Relaxed structures from a DFT study of O at the Σ9 (114)[1-10] symmetric tilt grain boundary in fcc Cu

They can include metastable forms and reference structures, such as a clean host or a free molecule. Learned potentials proposed many of the starting structures, and made any amorphous part.

A periodic cell (Cu216O), relaxed in r2SCAN with the first 32 atoms held:
217
Lattice="10.1135 0 0 5.0567 10.727 0 0 0 22.9923" pbc="T T T"
Cu 5.689 7.987 0.037
Cu 8.217 7.987 0.037
Cu 10.745 7.987 0.037
Cu 13.273 7.987 0.037
Cu 3.16 4.641 0.603
Cu 5.689 4.641 0.603
Cu 8.217 4.641 0.603
Cu 10.745 4.641 0.603
Cu 0.632 0.581 1.017
Cu 3.16 0.581 1.017
Cu 5.689 0.581 1.017
Cu 8.217 0.581 1.017
Cu 4.425 6.601 1.585
Cu 6.953 6.601 1.585
Cu 9.481 6.601 1.585
Cu 12.009 6.601 1.585
Cu 0.632 1.237 21.408
Cu 3.16 1.237 21.408
Cu 5.689 1.237 21.408
Cu 8.217 1.237 21.408
Cu 4.425 5.945 21.976
Cu 6.953 5.945 21.976
Cu 9.481 5.945 21.976
Cu 12.009 5.945 21.976
Cu 6.953 10.004 22.389
Cu 9.481 10.004 22.389
Cu 12.009 10.004 22.389
Cu 14.538 10.004 22.389
Cu 1.896 2.623 22.955
Cu 4.425 2.623 22.955
Cu 6.953 2.623 22.955
Cu 9.481 2.623 22.955
Cu 4.423 9.212 2.005
Cu 6.951 9.213 2.005
Cu 9.48 9.213 2.007
Cu 12.008 9.213 2.007
Cu 3.159 2.748 2.142
Cu 5.687 2.747 2.142
Cu 8.214 2.747 2.142
Cu 10.743 2.746 2.142
Cu 3.159 5.032 3.017
Cu 5.686 5.034 3.02
Cu 8.212 5.032 3.017
Cu 10.742 5.032 3.017
Cu 1.895 0.841 3.155
Cu 4.423 0.841 3.157
Cu 6.949 0.842 3.157
Cu 9.478 0.841 3.155
Cu 5.685 7.466 3.562
Cu 8.213 7.468 3.563
Cu 10.742 7.468 3.563
Cu 13.272 7.468 3.564
Cu 1.893 3.265 4.218
Cu 4.425 3.265 4.22
Cu 6.947 3.266 4.22
Cu 9.477 3.265 4.218
Cu 5.686 9.763 4.281
Cu 8.214 9.764 4.286
Cu 10.743 9.765 4.29
Cu 13.272 9.764 4.287
Cu 4.424 5.73 5.031
Cu 6.95 5.73 5.03
Cu 9.477 5.73 5.022
Cu 12.011 5.73 5.022
Cu 3.16 1.418 5.242
Cu 5.687 1.418 5.248
Cu 8.216 1.418 5.243
Cu 10.744 1.414 5.24
Cu 4.429 8.042 5.716
Cu 6.946 8.042 5.715
Cu 9.476 8.045 5.714
Cu 12.011 8.045 5.715
Cu 3.162 3.955 6.243
Cu 8.214 3.956 6.244
Cu 10.744 3.956 6.241
Cu 5.688 3.962 6.253
Cu 6.951 10.355 6.419
Cu 9.476 10.363 6.424
Cu 12.012 10.364 6.424
Cu 14.539 10.355 6.419
Cu 10.745 6.316 7.141
Cu 3.173 6.32 7.158
Cu 5.689 6.321 7.176
Cu 8.205 6.319 7.157
Cu 1.895 2.103 7.264
Cu 4.424 2.111 7.275
Cu 6.954 2.111 7.274
Cu 9.484 2.102 7.265
Cu 10.745 8.64 7.848
Cu 5.69 8.616 7.875
Cu 8.201 8.633 7.861
Cu 13.291 8.635 7.859
Cu 9.48 4.506 8.341
Cu 12.012 4.507 8.34
Cu 0.632 0.31 8.439
Cu 3.15 0.332 8.441
Cu 5.688 0.33 8.44
Cu 8.227 0.332 8.44
Cu 4.424 4.526 8.352
Cu 6.954 4.526 8.352
Cu 9.36 6.925 9.293
Cu 12.126 6.929 9.286
Cu 3.159 2.6 9.365
Cu 5.689 2.598 9.371
Cu 8.218 2.599 9.364
Cu 10.745 2.571 9.352
Cu 4.45 6.876 9.499
Cu 6.923 6.876 9.499
Cu 6.952 9.461 9.868
Cu 9.467 9.483 9.854
Cu 12.023 9.484 9.852
Cu 14.538 9.461 9.867
Cu 3.188 4.738 10.511
Cu 8.19 4.735 10.511
Cu 5.688 4.754 10.507
Cu 10.747 4.611 10.555
O 10.748 6.617 10.684
Cu 0.631 0.665 10.87
Cu 3.152 0.675 10.871
Cu 5.687 0.656 10.874
Cu 8.223 0.674 10.87
Cu 5.688 8.169 11.488
Cu 8.199 8.204 11.514
Cu 13.291 8.207 11.515
Cu 1.899 2.671 11.571
Cu 4.427 2.672 11.564
Cu 6.949 2.67 11.566
Cu 9.477 2.67 11.572
Cu 10.744 8.386 11.622
Cu 4.436 6.132 12.088
Cu 6.943 6.131 12.087
Cu 9.415 6.103 12.159
Cu 12.075 6.104 12.161
Cu 6.945 10.204 12.567
Cu 9.462 10.243 12.596
Cu 12.025 10.244 12.596
Cu 14.543 10.205 12.567
Cu 3.164 4.136 13.074
Cu 5.688 4.139 13.065
Cu 8.212 4.133 13.075
Cu 10.745 4.118 13.101
Cu 3.156 1.548 13.562
Cu 8.218 1.548 13.563
Cu 10.744 1.535 13.564
Cu 5.686 1.56 13.567
Cu 4.431 8.008 13.667
Cu 6.948 8.007 13.666
Cu 9.464 8.017 13.698
Cu 12.029 8.018 13.7
Cu 4.43 5.711 14.516
Cu 6.951 5.71 14.516
Cu 9.48 5.703 14.543
Cu 12.016 5.704 14.543
Cu 5.689 9.909 14.697
Cu 8.204 9.915 14.704
Cu 10.744 9.91 14.698
Cu 13.286 9.915 14.704
Cu 1.899 3.279 15.094
Cu 4.423 3.29 15.086
Cu 6.952 3.288 15.086
Cu 9.478 3.277 15.094
Cu 5.69 7.475 15.739
Cu 10.746 7.473 15.748
Cu 1.89 0.987 15.837
Cu 4.423 0.989 15.825
Cu 6.951 0.988 15.825
Cu 9.483 0.986 15.837
Cu 8.209 7.473 15.751
Cu 13.284 7.473 15.751
Cu 5.69 5.01 16.546
Cu 3.168 5.008 16.551
Cu 8.211 5.007 16.551
Cu 10.747 5.003 16.552
Cu 4.426 9.329 16.774
Cu 6.948 9.329 16.775
Cu 9.477 9.329 16.768
Cu 12.009 9.329 16.767
Cu 3.159 2.697 17.26
Cu 5.686 2.699 17.255
Cu 8.214 2.696 17.259
Cu 10.744 2.698 17.265
Cu 4.428 6.777 17.765
Cu 6.948 6.778 17.766
Cu 9.479 6.775 17.761
Cu 12.01 6.775 17.76
Cu 0.627 0.385 17.969
Cu 3.157 0.384 17.963
Cu 5.684 0.384 17.96
Cu 8.211 0.383 17.963
Cu 4.424 4.405 18.696
Cu 6.951 4.404 18.697
Cu 9.479 4.405 18.695
Cu 12.01 4.405 18.695
Cu 5.685 8.629 18.786
Cu 8.214 8.627 18.782
Cu 10.742 8.627 18.778
Cu 13.269 8.627 18.781
Cu 1.894 2.112 19.427
Cu 4.423 2.112 19.424
Cu 6.95 2.111 19.424
Cu 9.478 2.112 19.428
Cu 3.158 6.201 19.841
Cu 5.686 6.2 19.846
Cu 8.215 6.2 19.842
Cu 10.743 6.2 19.841
Cu 6.95 10.401 19.971
Cu 9.478 10.4 19.97
Cu 12.004 10.4 19.97
Cu 14.53 10.401 19.971
Cu 4.42 8.111 20.853
Cu 6.95 8.111 20.853
Cu 9.479 8.111 20.852
Cu 12.005 8.111 20.852
Cu 3.16 3.85 20.987
Cu 5.689 3.849 20.983
Cu 8.218 3.85 20.986
Cu 10.745 3.851 20.984

A periodic cell (Cu216O), relaxed in r2SCAN with the first 32 atoms held:
217
Lattice="10.1135 0 0 5.0567 10.727 0 0 0 22.9923" pbc="T T T"
Cu 5.689 7.987 0.037
Cu 8.217 7.987 0.037
Cu 10.745 7.987 0.037
Cu 13.273 7.987 0.037
Cu 3.16 4.641 0.603
Cu 5.689 4.641 0.603
Cu 8.217 4.641 0.603
Cu 10.745 4.641 0.603
Cu 0.632 0.581 1.017
Cu 3.16 0.581 1.017
Cu 5.689 0.581 1.017
Cu 8.217 0.581 1.017
Cu 4.425 6.601 1.585
Cu 6.953 6.601 1.585
Cu 9.481 6.601 1.585
Cu 12.009 6.601 1.585
Cu 0.632 1.237 21.408
Cu 3.16 1.237 21.408
Cu 5.689 1.237 21.408
Cu 8.217 1.237 21.408
Cu 4.425 5.945 21.976
Cu 6.953 5.945 21.976
Cu 9.481 5.945 21.976
Cu 12.009 5.945 21.976
Cu 6.953 10.004 22.389
Cu 9.481 10.004 22.389
Cu 12.009 10.004 22.389
Cu 14.538 10.004 22.389
Cu 1.896 2.623 22.955
Cu 4.425 2.623 22.955
Cu 6.953 2.623 22.955
Cu 9.481 2.623 22.955
Cu 4.426 9.209 2.008
Cu 6.954 9.209 2.008
Cu 9.482 9.208 2.008
Cu 12.01 9.21 2.01
Cu 3.161 2.746 2.142
Cu 5.692 2.745 2.142
Cu 8.22 2.746 2.142
Cu 10.747 2.746 2.142
Cu 3.161 5.033 3.022
Cu 5.691 5.033 3.022
Cu 8.219 5.033 3.023
Cu 10.746 5.034 3.023
Cu 1.899 0.832 3.149
Cu 4.426 0.832 3.151
Cu 6.953 0.833 3.15
Cu 9.483 0.832 3.151
Cu 5.69 7.466 3.57
Cu 8.218 7.466 3.571
Cu 10.746 7.466 3.572
Cu 13.273 7.467 3.57
Cu 1.897 3.261 4.216
Cu 4.426 3.26 4.212
Cu 6.956 3.261 4.216
Cu 9.483 3.261 4.218
Cu 5.692 9.759 4.295
Cu 8.221 9.759 4.296
Cu 10.748 9.759 4.295
Cu 13.275 9.759 4.295
Cu 4.428 5.736 5.031
Cu 6.957 5.735 5.035
Cu 9.485 5.735 5.037
Cu 12.012 5.736 5.035
Cu 3.164 1.405 5.23
Cu 5.692 1.405 5.231
Cu 8.219 1.403 5.228
Cu 10.751 1.403 5.228
Cu 4.429 8.048 5.732
Cu 6.957 8.047 5.737
Cu 9.485 8.047 5.737
Cu 12.014 8.049 5.737
Cu 3.166 3.955 6.228
Cu 5.691 3.955 6.228
Cu 8.221 3.955 6.237
Cu 10.75 3.955 6.237
Cu 6.96 10.356 6.439
Cu 9.487 10.358 6.441
Cu 12.014 10.357 6.439
Cu 14.543 10.355 6.437
Cu 1.906 2.096 7.246
Cu 4.432 2.097 7.248
Cu 6.957 2.096 7.246
Cu 9.488 2.094 7.24
Cu 3.168 6.337 7.169
Cu 5.691 6.336 7.168
Cu 8.222 6.337 7.174
Cu 10.752 6.337 7.175
Cu 5.696 8.627 7.903
Cu 8.228 8.631 7.906
Cu 10.753 8.63 7.907
Cu 13.283 8.628 7.904
Cu 4.432 4.531 8.309
Cu 6.952 4.535 8.305
Cu 9.489 4.534 8.312
Cu 12.025 4.536 8.305
Cu 0.64 0.326 8.453
Cu 3.169 0.331 8.46
Cu 5.698 0.33 8.46
Cu 8.227 0.326 8.454
Cu 3.176 2.62 9.319
Cu 5.689 2.62 9.318
Cu 8.209 2.624 9.3
Cu 10.77 2.624 9.299
Cu 6.957 6.887 9.45
Cu 12.023 6.889 9.448
Cu 4.434 6.878 9.452
Cu 9.49 6.897 9.453
Cu 6.962 9.486 9.899
Cu 9.49 9.497 9.911
Cu 12.019 9.486 9.899
Cu 14.547 9.483 9.902
Cu 3.174 4.796 10.447
Cu 5.694 4.794 10.447
Cu 8.214 4.827 10.429
Cu 10.766 4.829 10.428
Cu 0.641 0.726 10.876
Cu 3.164 0.732 10.887
Cu 5.697 0.732 10.887
Cu 8.22 0.727 10.876
Cu 9.491 2.828 11.342
Cu 5.697 8.061 11.43
Cu 8.222 8.08 11.436
Cu 10.755 8.08 11.435
Cu 13.28 8.06 11.429
Cu 1.925 2.767 11.478
Cu 4.432 2.756 11.503
Cu 6.939 2.766 11.477
Cu 4.433 6.056 12.096
Cu 6.951 6.068 12.099
Cu 9.489 6.084 12.084
Cu 12.027 6.068 12.098
Cu 6.969 10.082 12.468
Cu 9.486 10.125 12.487
Cu 12.002 10.082 12.468
Cu 14.542 10.07 12.465
Cu 3.179 4.107 13.087
Cu 5.684 4.107 13.086
Cu 8.156 4.189 13.055
Cu 10.819 4.188 13.054
O 9.484 2.696 13.361
Cu 0.778 1.308 13.471
Cu 8.085 1.3 13.476
Cu 3.2 1.511 13.496
Cu 5.663 1.509 13.495
Cu 4.431 7.938 13.629
Cu 6.963 7.957 13.636
Cu 9.488 7.983 13.629
Cu 12.013 7.956 13.635
Cu 4.433 5.677 14.536
Cu 6.95 5.684 14.54
Cu 9.49 5.716 14.534
Cu 12.028 5.684 14.54
Cu 8.219 9.896 14.641
Cu 10.754 9.893 14.642
Cu 5.688 9.85 14.658
Cu 13.283 9.845 14.66
Cu 1.934 3.259 15.104
Cu 4.433 3.254 15.089
Cu 6.932 3.257 15.104
Cu 9.489 3.335 15.248
Cu 5.695 7.46 15.722
Cu 8.22 7.476 15.721
Cu 10.756 7.475 15.721
Cu 13.281 7.459 15.723
Cu 9.486 0.942 15.847
Cu 1.899 0.956 15.817
Cu 4.429 0.961 15.806
Cu 6.959 0.953 15.818
Cu 3.173 4.996 16.564
Cu 5.691 4.996 16.563
Cu 8.212 5.012 16.57
Cu 10.766 5.011 16.57
Cu 6.958 9.319 16.748
Cu 9.485 9.327 16.739
Cu 4.428 9.308 16.756
Cu 12.011 9.317 16.75
Cu 3.17 2.679 17.26
Cu 5.689 2.679 17.261
Cu 8.21 2.682 17.277
Cu 10.763 2.682 17.277
Cu 9.486 6.785 17.747
Cu 4.429 6.779 17.754
Cu 6.955 6.781 17.754
Cu 12.016 6.78 17.755
Cu 0.637 0.367 17.963
Cu 3.164 0.37 17.956
Cu 5.688 0.369 17.957
Cu 8.215 0.366 17.963
Cu 4.429 4.399 18.701
Cu 6.953 4.401 18.708
Cu 9.484 4.404 18.705
Cu 12.018 4.4 18.707
Cu 5.69 8.629 18.777
Cu 8.22 8.631 18.771
Cu 10.745 8.631 18.771
Cu 13.274 8.629 18.777
Cu 1.898 2.103 19.426
Cu 4.425 2.104 19.423
Cu 6.951 2.104 19.426
Cu 9.481 2.107 19.43
Cu 3.163 6.202 19.84
Cu 5.688 6.203 19.84
Cu 8.218 6.205 19.835
Cu 10.746 6.204 19.835
Cu 6.955 10.398 19.971
Cu 9.48 10.399 19.971
Cu 12.007 10.399 19.971
Cu 14.539 10.399 19.972
Cu 6.953 8.111 20.849
Cu 9.48 8.111 20.849
Cu 12.008 8.11 20.849
Cu 4.424 8.112 20.852
Cu 3.162 3.849 20.988
Cu 5.688 3.849 20.987
Cu 8.217 3.85 20.986
Cu 10.747 3.849 20.985

A periodic cell (Cu216O), relaxed in r2SCAN with the first 32 atoms held:
217
Lattice="10.1135 0 0 5.0567 10.727 0 0 0 22.9923" pbc="T T T"
Cu 5.689 7.987 0.037
Cu 8.217 7.987 0.037
Cu 10.745 7.987 0.037
Cu 13.273 7.987 0.037
Cu 3.16 4.641 0.603
Cu 5.689 4.641 0.603
Cu 8.217 4.641 0.603
Cu 10.745 4.641 0.603
Cu 0.632 0.581 1.017
Cu 3.16 0.581 1.017
Cu 5.689 0.581 1.017
Cu 8.217 0.581 1.017
Cu 4.425 6.601 1.585
Cu 6.953 6.601 1.585
Cu 9.481 6.601 1.585
Cu 12.009 6.601 1.585
Cu 0.632 1.237 21.408
Cu 3.16 1.237 21.408
Cu 5.689 1.237 21.408
Cu 8.217 1.237 21.408
Cu 4.425 5.945 21.976
Cu 6.953 5.945 21.976
Cu 9.481 5.945 21.976
Cu 12.009 5.945 21.976
Cu 6.953 10.004 22.389
Cu 9.481 10.004 22.389
Cu 12.009 10.004 22.389
Cu 14.538 10.004 22.389
Cu 1.896 2.623 22.955
Cu 4.425 2.623 22.955
Cu 6.953 2.623 22.955
Cu 9.481 2.623 22.955
Cu 4.425 9.212 2.009
Cu 6.951 9.212 2.008
Cu 9.479 9.214 2.008
Cu 12.009 9.214 2.009
Cu 3.158 2.744 2.139
Cu 5.687 2.746 2.142
Cu 8.216 2.745 2.138
Cu 10.744 2.743 2.139
Cu 3.162 5.032 3.017
Cu 5.687 5.031 3.019
Cu 8.213 5.032 3.017
Cu 10.743 5.031 3.019
Cu 1.895 0.834 3.158
Cu 4.424 0.838 3.156
Cu 6.951 0.839 3.158
Cu 9.479 0.835 3.159
Cu 5.687 7.466 3.57
Cu 8.213 7.468 3.565
Cu 10.744 7.474 3.562
Cu 13.274 7.468 3.567
Cu 1.898 3.256 4.209
Cu 4.424 3.26 4.216
Cu 6.951 3.26 4.216
Cu 9.476 3.256 4.208
Cu 5.688 9.758 4.297
Cu 8.218 9.759 4.296
Cu 10.745 9.767 4.298
Cu 13.272 9.76 4.296
Cu 4.43 5.73 5.031
Cu 6.949 5.73 5.03
Cu 9.471 5.729 5.019
Cu 12.02 5.73 5.02
Cu 3.163 1.411 5.248
Cu 8.214 1.41 5.248
Cu 10.746 1.41 5.244
Cu 5.688 1.414 5.251
Cu 4.428 8.041 5.734
Cu 6.951 8.04 5.734
Cu 9.476 8.048 5.73
Cu 12.017 8.048 5.73
Cu 3.168 3.946 6.233
Cu 8.211 3.945 6.233
Cu 10.746 3.935 6.219
Cu 5.689 3.951 6.244
Cu 6.954 10.353 6.436
Cu 9.479 10.361 6.442
Cu 12.011 10.361 6.441
Cu 14.538 10.354 6.436
Cu 10.746 6.337 7.063
Cu 3.186 6.321 7.173
Cu 5.691 6.314 7.185
Cu 8.195 6.319 7.173
Cu 1.898 2.09 7.276
Cu 4.428 2.104 7.281
Cu 6.951 2.103 7.282
Cu 9.482 2.09 7.276
Cu 5.691 8.605 7.896
Cu 8.218 8.618 7.896
Cu 13.277 8.622 7.894
Cu 10.747 8.655 7.887
Cu 9.422 4.429 8.31
Cu 12.068 4.43 8.309
Cu 4.433 4.518 8.352
Cu 6.945 4.515 8.352
Cu 0.632 0.294 8.453
Cu 3.158 0.318 8.46
Cu 5.689 0.339 8.467
Cu 8.22 0.319 8.46
O 10.753 5.79 9.026
Cu 10.746 2.546 9.374
Cu 3.17 2.586 9.383
Cu 5.689 2.607 9.377
Cu 8.209 2.585 9.384
Cu 4.46 6.871 9.5
Cu 6.921 6.868 9.502
Cu 9.344 7.037 9.634
Cu 12.153 7.044 9.638
Cu 6.955 9.457 9.889
Cu 9.485 9.507 9.908
Cu 12.006 9.509 9.909
Cu 14.535 9.458 9.888
Cu 3.184 4.736 10.532
Cu 8.19 4.736 10.531
Cu 5.687 4.762 10.512
Cu 10.741 4.61 10.652
Cu 0.631 0.657 10.89
Cu 3.154 0.681 10.893
Cu 5.686 0.703 10.901
Cu 8.219 0.682 10.895
Cu 5.688 8.169 11.509
Cu 8.21 8.191 11.533
Cu 10.745 8.197 11.543
Cu 13.28 8.195 11.536
Cu 1.898 2.662 11.59
Cu 4.423 2.695 11.575
Cu 6.951 2.694 11.576
Cu 9.477 2.66 11.591
Cu 4.421 6.131 12.094
Cu 6.95 6.13 12.094
Cu 9.47 6.13 12.117
Cu 12.014 6.131 12.118
Cu 6.952 10.189 12.572
Cu 9.479 10.203 12.575
Cu 12.006 10.204 12.576
Cu 14.535 10.191 12.572
Cu 3.158 4.145 13.076
Cu 5.687 4.149 13.074
Cu 8.218 4.142 13.076
Cu 10.746 4.133 13.094
Cu 3.157 1.537 13.561
Cu 5.686 1.544 13.558
Cu 8.215 1.536 13.562
Cu 10.743 1.518 13.571
Cu 4.431 8.004 13.68
Cu 6.951 8.003 13.679
Cu 9.482 8.005 13.685
Cu 12.011 8.006 13.686
Cu 4.425 5.709 14.522
Cu 6.957 5.708 14.522
Cu 9.483 5.705 14.537
Cu 12.011 5.705 14.537
Cu 5.688 9.904 14.702
Cu 8.215 9.906 14.698
Cu 10.744 9.911 14.699
Cu 13.274 9.906 14.698
Cu 1.896 3.276 15.087
Cu 4.424 3.284 15.082
Cu 6.952 3.284 15.081
Cu 9.48 3.275 15.086
Cu 5.69 7.471 15.746
Cu 8.217 7.472 15.746
Cu 10.746 7.473 15.75
Cu 13.276 7.471 15.746
Cu 1.896 0.981 15.833
Cu 4.421 0.988 15.827
Cu 6.951 0.987 15.826
Cu 9.477 0.98 15.832
Cu 3.163 5.003 16.549
Cu 5.689 5.008 16.545
Cu 8.214 5.004 16.549
Cu 10.746 5.002 16.552
Cu 4.422 9.325 16.772
Cu 6.95 9.325 16.772
Cu 9.478 9.328 16.769
Cu 12.008 9.328 16.769
Cu 3.159 2.695 17.258
Cu 5.686 2.699 17.254
Cu 8.214 2.696 17.258
Cu 10.744 2.692 17.258
Cu 4.424 6.774 17.762
Cu 6.952 6.775 17.762
Cu 9.479 6.773 17.763
Cu 12.009 6.773 17.762
Cu 0.628 0.381 17.964
Cu 3.157 0.382 17.964
Cu 5.684 0.385 17.96
Cu 8.212 0.382 17.964
Cu 4.425 4.405 18.696
Cu 6.95 4.404 18.695
Cu 9.48 4.402 18.693
Cu 12.009 4.402 18.694
Cu 5.685 8.625 18.784
Cu 8.214 8.626 18.782
Cu 10.741 8.626 18.78
Cu 13.269 8.626 18.782
Cu 1.894 2.11 19.425
Cu 4.423 2.111 19.423
Cu 6.95 2.111 19.423
Cu 9.479 2.109 19.424
Cu 3.158 6.199 19.843
Cu 5.687 6.2 19.842
Cu 8.216 6.198 19.843
Cu 10.743 6.199 19.843
Cu 6.948 10.399 19.971
Cu 9.478 10.401 19.97
Cu 12.003 10.4 19.97
Cu 14.533 10.399 19.971
Cu 4.419 8.11 20.853
Cu 6.95 8.11 20.853
Cu 9.478 8.111 20.852
Cu 12.005 8.111 20.852
Cu 3.16 3.849 20.983
Cu 5.688 3.849 20.988
Cu 8.216 3.85 20.983
Cu 10.745 3.849 20.984

A periodic cell (Cu216O), relaxed in r2SCAN with the first 32 atoms held:
217
Lattice="10.1135 0 0 5.0567 10.727 0 0 0 22.9923" pbc="T T T"
Cu 5.689 7.987 0.037
Cu 8.217 7.987 0.037
Cu 10.745 7.987 0.037
Cu 13.273 7.987 0.037
Cu 3.16 4.641 0.603
Cu 5.689 4.641 0.603
Cu 8.217 4.641 0.603
Cu 10.745 4.641 0.603
Cu 0.632 0.581 1.017
Cu 3.16 0.581 1.017
Cu 5.689 0.581 1.017
Cu 8.217 0.581 1.017
Cu 4.425 6.601 1.585
Cu 6.953 6.601 1.585
Cu 9.481 6.601 1.585
Cu 12.009 6.601 1.585
Cu 0.632 1.237 21.408
Cu 3.16 1.237 21.408
Cu 5.689 1.237 21.408
Cu 8.217 1.237 21.408
Cu 4.425 5.945 21.976
Cu 6.953 5.945 21.976
Cu 9.481 5.945 21.976
Cu 12.009 5.945 21.976
Cu 6.953 10.004 22.389
Cu 9.481 10.004 22.389
Cu 12.009 10.004 22.389
Cu 14.538 10.004 22.389
Cu 1.896 2.623 22.955
Cu 4.425 2.623 22.955
Cu 6.953 2.623 22.955
Cu 9.481 2.623 22.955
Cu 4.424 9.214 2.003
Cu 6.952 9.212 2
Cu 9.481 9.215 2.004
Cu 12.009 9.215 2.008
Cu 5.684 2.749 2.144
Cu 8.219 2.749 2.144
Cu 3.159 2.751 2.145
Cu 10.745 2.751 2.145
Cu 3.158 5.039 3.021
Cu 5.687 5.035 3.018
Cu 8.215 5.035 3.018
Cu 10.745 5.038 3.021
Cu 1.895 0.847 3.152
Cu 4.424 0.845 3.157
Cu 6.951 0.848 3.158
Cu 9.479 0.846 3.157
Cu 5.687 7.467 3.562
Cu 8.214 7.466 3.561
Cu 10.743 7.473 3.562
Cu 13.273 7.473 3.563
Cu 1.895 3.277 4.226
Cu 4.417 3.277 4.226
Cu 6.951 3.271 4.213
Cu 9.487 3.277 4.225
Cu 5.69 9.764 4.273
Cu 8.214 9.764 4.271
Cu 10.745 9.771 4.284
Cu 13.274 9.772 4.285
Cu 4.425 5.736 5.03
Cu 6.954 5.731 5.03
Cu 9.482 5.736 5.028
Cu 12.01 5.743 5.033
Cu 3.159 1.425 5.237
Cu 5.689 1.434 5.245
Cu 8.217 1.434 5.245
Cu 10.748 1.424 5.237
Cu 6.954 8.035 5.717
Cu 4.434 8.051 5.708
Cu 9.473 8.051 5.707
Cu 12.01 8.059 5.712
Cu 5.69 3.96 6.24
Cu 8.217 3.96 6.238
Cu 3.156 3.973 6.266
Cu 10.752 3.973 6.265
Cu 6.955 10.353 6.399
Cu 9.478 10.373 6.405
Cu 12.01 10.39 6.418
Cu 14.543 10.373 6.404
Cu 3.175 6.342 7.163
Cu 5.692 6.311 7.177
Cu 8.222 6.31 7.177
Cu 10.736 6.341 7.162
Cu 1.898 2.098 7.268
Cu 4.424 2.118 7.272
Cu 6.956 2.128 7.29
Cu 9.486 2.117 7.271
Cu 10.722 8.682 7.821
Cu 13.301 8.685 7.819
Cu 5.699 8.605 7.861
Cu 8.212 8.605 7.861
Cu 6.954 4.512 8.34
Cu 0.635 0.285 8.417
Cu 3.159 0.287 8.419
Cu 5.677 0.356 8.439
Cu 8.231 0.357 8.44
Cu 4.441 4.512 8.354
Cu 9.468 4.508 8.354
Cu 12.011 4.485 8.36
Cu 12.019 7.221 9.278
Cu 3.167 2.518 9.363
Cu 10.746 2.515 9.362
Cu 5.685 2.611 9.396
Cu 8.228 2.611 9.4
Cu 4.476 6.901 9.47
Cu 6.956 6.864 9.485
Cu 9.437 6.902 9.468
Cu 14.526 9.443 9.848
Cu 6.953 9.431 9.852
Cu 9.492 9.443 9.851
Cu 12.009 9.532 9.862
O 11.99 5.529 10.106
Cu 5.741 4.769 10.512
Cu 8.155 4.771 10.51
Cu 3.389 4.503 10.652
Cu 10.501 4.484 10.666
Cu 0.629 0.607 10.852
Cu 3.161 0.61 10.853
Cu 8.208 0.648 10.872
Cu 5.692 0.651 10.872
Cu 5.684 8.166 11.484
Cu 8.221 8.164 11.483
Cu 10.745 8.184 11.49
Cu 13.272 8.183 11.489
Cu 1.896 2.56 11.623
Cu 4.436 2.568 11.635
Cu 9.467 2.552 11.646
Cu 6.952 2.65 11.587
Cu 4.437 6.132 12.104
Cu 6.949 6.133 12.109
Cu 9.46 6.13 12.105
Cu 12.003 6.073 12.084
Cu 6.951 10.177 12.565
Cu 9.478 10.196 12.57
Cu 12.006 10.177 12.568
Cu 14.536 10.197 12.57
Cu 3.164 4.081 13.111
Cu 5.686 4.129 13.058
Cu 8.221 4.128 13.056
Cu 10.744 4.075 13.115
Cu 3.16 1.497 13.604
Cu 5.693 1.508 13.584
Cu 8.207 1.504 13.589
Cu 10.745 1.494 13.609
Cu 12.012 7.962 13.635
Cu 4.425 7.996 13.655
Cu 6.955 7.995 13.662
Cu 9.486 7.995 13.654
Cu 4.425 5.69 14.516
Cu 6.956 5.69 14.516
Cu 9.486 5.688 14.516
Cu 12.012 5.686 14.502
Cu 5.686 9.881 14.698
Cu 8.219 9.883 14.697
Cu 10.751 9.877 14.695
Cu 13.267 9.874 14.696
Cu 1.898 3.26 15.108
Cu 4.438 3.261 15.097
Cu 6.954 3.267 15.074
Cu 9.469 3.258 15.098
Cu 5.687 7.458 15.726
Cu 8.222 7.457 15.726
Cu 10.749 7.459 15.729
Cu 13.272 7.459 15.729
Cu 1.894 0.957 15.843
Cu 4.425 0.961 15.841
Cu 6.95 0.966 15.834
Cu 9.475 0.958 15.841
Cu 3.159 4.996 16.538
Cu 5.69 4.995 16.54
Cu 8.217 4.995 16.541
Cu 10.747 4.996 16.539
Cu 4.422 9.307 16.772
Cu 6.951 9.304 16.771
Cu 9.479 9.308 16.772
Cu 12.007 9.308 16.774
Cu 3.161 2.683 17.261
Cu 5.69 2.685 17.26
Cu 8.211 2.686 17.26
Cu 10.742 2.683 17.26
Cu 6.952 6.77 17.749
Cu 4.423 6.768 17.752
Cu 9.48 6.769 17.752
Cu 12.008 6.768 17.752
Cu 0.628 0.367 17.968
Cu 3.156 0.368 17.968
Cu 5.684 0.369 17.965
Cu 8.212 0.369 17.965
Cu 4.422 4.399 18.689
Cu 6.95 4.4 18.691
Cu 9.48 4.399 18.689
Cu 12.008 4.399 18.69
Cu 5.683 8.617 18.785
Cu 8.213 8.617 18.785
Cu 10.741 8.616 18.785
Cu 13.27 8.616 18.785
Cu 1.894 2.107 19.425
Cu 4.423 2.105 19.423
Cu 6.951 2.104 19.423
Cu 9.479 2.105 19.422
Cu 3.158 6.196 19.838
Cu 5.687 6.197 19.838
Cu 8.215 6.197 19.838
Cu 10.743 6.196 19.838
Cu 6.948 10.395 19.973
Cu 9.477 10.394 19.974
Cu 12.005 10.395 19.973
Cu 14.532 10.394 19.974
Cu 4.42 8.107 20.855
Cu 6.949 8.107 20.853
Cu 9.477 8.107 20.855
Cu 12.005 8.108 20.855
Cu 3.16 3.849 20.983
Cu 5.688 3.848 20.981
Cu 8.218 3.848 20.981
Cu 10.745 3.849 20.983
